Relaxed structures: P63/mmc Li3P(10-10) on Pnma GeS(100)

2 cells of Li3P(10-10) on 4 of GeS(100), with [1-21-3] along [021]; the film is strained by +2.5% and −2.5% in the plane and +0.1% along its normal. The learned potential PET-MAD placed the film on the substrate, for up to three pairs of terminations. DFT then relaxed up to 6 Å on each side of the interface, with the rest of the substrate held and the rest of the film rigid, and the same atoms of each slab alone.

The interface (40 Ge, 84 Li, 28 P and 40 S atoms), relaxed in r2SCAN+rVV10:
192
Lattice="7.2042 4.4093 0 -7.2042 4.4093 0 0 0 64" pbc="T T F"
Ge -0.901 2.646 6.548
Ge 2.701 2.646 6.548
Ge -0.901 7.055 6.548
Ge 2.701 7.055 6.548
S -6.301 4.247 6.859
S -2.699 4.247 6.859
S 0.903 4.247 6.859
S 4.505 4.247 6.859
S -0.897 2.056 8.89
S 2.705 2.056 8.89
S -0.897 6.465 8.89
S 2.705 6.465 8.89
Ge -6.3 4.867 9.191
Ge -2.698 4.867 9.191
Ge 0.904 4.867 9.191
Ge 4.506 4.867 9.191
Ge -4.503 3.83 11.913
Ge -0.9 3.83 11.913
Ge 2.702 3.83 11.913
Ge -0.901 8.239 11.913
S -2.702 2.235 12.208
S 0.9 2.235 12.208
S -2.702 6.644 12.208
S 0.901 6.644 12.208
S -4.503 4.44 14.278
S -0.9 4.44 14.278
S 2.702 4.44 14.278
S 6.304 4.44 14.278
Ge 0.9 1.626 14.573
Ge -2.702 6.035 14.573
Ge 0.901 6.035 14.573
Ge 4.503 6.035 14.573
Ge -4.503 2.784 17.172
Ge -0.901 2.784 17.172
Ge 2.702 2.784 17.172
Ge -0.9 7.193 17.172
S -6.304 4.379 17.468
S -2.702 4.379 17.468
S 0.901 4.379 17.468
S 4.503 4.379 17.468
S -0.9 2.174 19.537
S 2.702 2.174 19.537
S -0.901 6.584 19.537
S 2.702 6.584 19.537
Ge 0.9 0.579 19.833
Ge -2.702 4.988 19.833
Ge 0.9 4.988 19.833
Ge 4.503 4.988 19.833
Ge -4.503 3.83 22.431
Ge -0.9 3.83 22.431
Ge 2.702 3.83 22.431
Ge -0.901 8.239 22.431
S -2.702 2.235 22.727
S 0.9 2.235 22.727
S -2.702 6.644 22.727
S 0.901 6.644 22.727
S -4.503 4.44 24.797
S -0.9 4.44 24.797
S 2.702 4.44 24.797
S 6.304 4.44 24.797
Ge 0.9 1.626 25.092
Ge -2.702 6.035 25.092
Ge 0.901 6.035 25.092
Ge 4.503 6.035 25.092
Ge -0.918 2.994 27.557
Ge 2.668 3 27.601
Ge -4.391 2.884 27.824
S 0.872 4.52 27.828
S -6.269 4.43 28.032
Ge -0.889 7.189 27.954
S -2.677 4.445 28.05
S 4.532 4.498 28.128
S 2.677 2.332 30.034
S -0.871 2.215 30.223
Ge 0.99 0.733 30.28
Ge 4.548 5.063 30.44
S 2.669 6.574 30.376
S -0.837 6.788 30.39
Ge 0.801 4.836 30.634
Ge -2.66 5.453 31.187
Li 0.81 7.681 31.948
Li 2.956 3.421 32.039
Li -0.502 2.483 32.736
Li 2.794 6.16 32.821
P 1.032 4.479 33.204
Li 5.689 4.374 33.261
P -2.699 6.539 33.346
Li -3.894 4.318 33.432
Li 2.024 2.147 34.266
P -2.582 2.16 34.344
P -6.282 4.315 34.257
Li -1.407 4.404 34.33
Li -0.178 6.521 34.292
Li 3.363 4.313 34.567
Li -0.739 1.168 35.534
Li -4.604 2.956 35.521
Li 0.934 4.339 35.629
Li -2.693 6.456 35.68
P 2.739 3.231 36.821
Li -2.121 3.271 36.751
Li -5.602 5.377 36.775
P -0.845 5.429 36.819
Li 0.291 7.665 36.791
Li 4.051 5.417 36.862
P -0.845 1.01 38.028
P -4.447 3.215 38.028
Li 0.366 3.222 38.026
Li 5.148 3.207 38.025
Li -3.236 5.427 38.026
Li 1.546 5.412 38.025
Li -2.647 2.113 39.246
Li 2.757 3.217 39.243
Li -6.25 4.318 39.246
Li -0.846 5.421 39.243
Li -0.255 2.103 40.464
Li -3.857 4.308 40.464
P 0.957 4.316 40.46
Li 5.769 4.327 40.464
P -2.645 6.521 40.46
Li 2.167 6.531 40.464
P -2.646 2.112 41.687
Li 2.167 2.12 41.685
P -6.248 4.317 41.687
Li -1.435 4.325 41.685
Li 3.347 4.31 41.684
Li -0.255 6.514 41.684
Li -0.847 1.011 42.905
Li -4.449 3.216 42.905
Li 0.955 4.319 42.902
Li -2.647 6.524 42.902
Li 1.546 1.001 44.123
Li -2.056 3.206 44.123
P 2.758 3.214 44.119
P -0.844 5.419 44.119
Li 3.968 5.429 44.123
Li 0.366 7.634 44.123
P -0.845 1.01 45.346
P -4.447 3.215 45.346
Li 0.366 3.222 45.344
Li 5.148 3.207 45.343
Li -3.236 5.427 45.344
Li 1.546 5.412 45.343
Li -2.647 2.113 46.564
Li 2.757 3.217 46.561
Li -6.25 4.318 46.564
Li -0.846 5.421 46.561
Li -0.255 2.103 47.782
Li -3.857 4.308 47.782
P 0.957 4.316 47.778
Li 5.769 4.327 47.782
P -2.645 6.521 47.778
Li 2.167 6.531 47.782
P -2.646 2.112 49.005
Li 2.167 2.12 49.003
P -6.248 4.317 49.005
Li -1.435 4.325 49.003
Li 3.347 4.31 49.002
Li -0.255 6.514 49.002
Li -0.847 1.011 50.223
Li -4.449 3.216 50.223
Li 0.955 4.319 50.22
Li -2.647 6.524 50.22
Li 1.546 1.001 51.441
Li -2.056 3.206 51.441
P 2.758 3.214 51.437
P -0.844 5.419 51.437
Li 3.968 5.429 51.441
Li 0.366 7.634 51.441
P -0.845 1.01 52.636
P -4.447 3.215 52.636
Li 0.368 3.216 52.652
Li 5.144 3.214 52.653
Li -3.234 5.421 52.652
Li 1.542 5.419 52.653
Li -2.647 2.112 53.842
Li -6.249 4.317 53.842
Li 2.758 3.217 53.882
Li -0.844 5.421 53.882
Li -0.256 2.103 55.059
Li -3.858 4.307 55.059
Li 5.766 4.328 55.058
Li 2.164 6.533 55.058
P 0.957 4.316 55.181
P -2.645 6.521 55.181
Li 2.167 2.027 56.19
Li -1.435 4.232 56.19
Li 3.345 4.405 56.198
Li -0.257 6.609 56.198
P -2.644 2.112 56.258
P -6.246 4.316 56.258
Li -0.843 1.009 57.468
Li -4.446 3.214 57.468

The strained slab of P63/mmc Li3P(10-10) alone (84 Li and 28 P atoms), relaxed in r2SCAN+rVV10:
112
Lattice="7.2042 4.4093 0 -7.2042 4.4093 0 0 0 40.32" pbc="T T F"
Li 2.76 3.233 7.425
Li -0.839 5.432 7.423
P 0.959 4.328 8.632
P -2.642 6.534 8.63
Li -0.265 2.219 8.687
Li 5.785 4.236 8.697
Li -3.864 4.423 8.681
Li 2.176 6.441 8.708
P -2.64 2.123 9.711
P -6.242 4.327 9.713
Li 2.161 2.135 9.834
Li -1.441 4.341 9.831
Li 3.362 4.316 9.835
Li -0.248 6.521 9.836
Li -0.836 1.027 11.01
Li -4.436 3.239 11.01
Li 0.958 4.328 11.054
Li -2.645 6.527 11.053
Li 1.547 1.027 12.248
Li -2.054 3.23 12.245
Li 3.977 5.438 12.235
Li 0.376 7.639 12.233
P 2.764 3.23 12.256
P -0.839 5.434 12.256
P -0.838 1.027 13.457
P -4.44 3.232 13.457
Li 0.373 3.239 13.455
Li 5.155 3.224 13.454
Li -3.229 5.444 13.455
Li 1.553 5.429 13.454
Li -2.64 2.13 14.675
Li 2.764 3.234 14.672
Li -6.243 4.335 14.675
Li -0.838 5.438 14.672
Li -0.248 2.12 15.893
Li -3.85 4.325 15.893
P 0.964 4.333 15.888
Li 5.776 4.343 15.893
P -2.638 6.538 15.888
Li 2.174 6.548 15.893
P -2.639 2.129 17.116
Li 2.174 2.137 17.114
P -6.241 4.334 17.116
Li -1.428 4.342 17.114
Li 3.354 4.327 17.113
Li -0.248 6.531 17.113
Li -0.84 1.028 18.334
Li -4.442 3.233 18.334
Li 0.962 4.336 18.331
Li -2.639 6.541 18.331
P 2.765 3.231 19.547
P -0.837 5.436 19.547
Li 1.553 1.018 19.552
Li -2.049 3.223 19.552
Li 3.975 5.446 19.552
Li 0.373 7.651 19.552
P -0.838 1.027 20.775
P -4.44 3.232 20.775
Li 0.373 3.239 20.773
Li 5.155 3.224 20.771
Li -3.229 5.444 20.773
Li 1.553 5.429 20.771
Li -2.64 2.13 21.993
Li 2.764 3.234 21.99
Li -6.243 4.335 21.993
Li -0.838 5.438 21.99
Li -0.248 2.12 23.211
Li -3.85 4.325 23.211
P 0.964 4.333 23.206
Li 5.776 4.343 23.211
P -2.638 6.538 23.206
Li 2.174 6.548 23.211
P -2.639 2.129 24.434
Li 2.174 2.137 24.432
P -6.241 4.334 24.434
Li -1.428 4.342 24.432
Li 3.354 4.327 24.43
Li -0.248 6.531 24.43
Li 0.962 4.336 25.649
Li -2.639 6.541 25.649
Li -0.84 1.028 25.652
Li -4.442 3.233 25.652
Li 1.553 1.018 26.87
Li -2.049 3.223 26.87
P 2.765 3.231 26.866
P -0.837 5.436 26.866
Li 3.975 5.446 26.87
Li 0.373 7.651 26.87
P -0.838 1.027 28.065
P -4.44 3.232 28.065
Li 0.375 3.233 28.081
Li 5.151 3.231 28.082
Li -3.227 5.438 28.081
Li 1.549 5.436 28.082
Li -2.64 2.129 29.27
Li 2.765 3.234 29.311
Li -6.242 4.334 29.27
Li -0.837 5.438 29.311
Li -0.249 2.119 30.487
Li -3.851 4.324 30.487
Li 5.773 4.345 30.487
Li 2.171 6.55 30.487
P 0.964 4.333 30.61
P -2.638 6.538 30.61
Li 2.174 2.044 31.619
Li -1.428 4.249 31.619
Li 3.352 4.421 31.627
Li -0.25 6.626 31.627
P -2.637 2.129 31.687
P -6.239 4.333 31.687
Li -0.836 1.026 32.897
Li -4.439 3.231 32.897
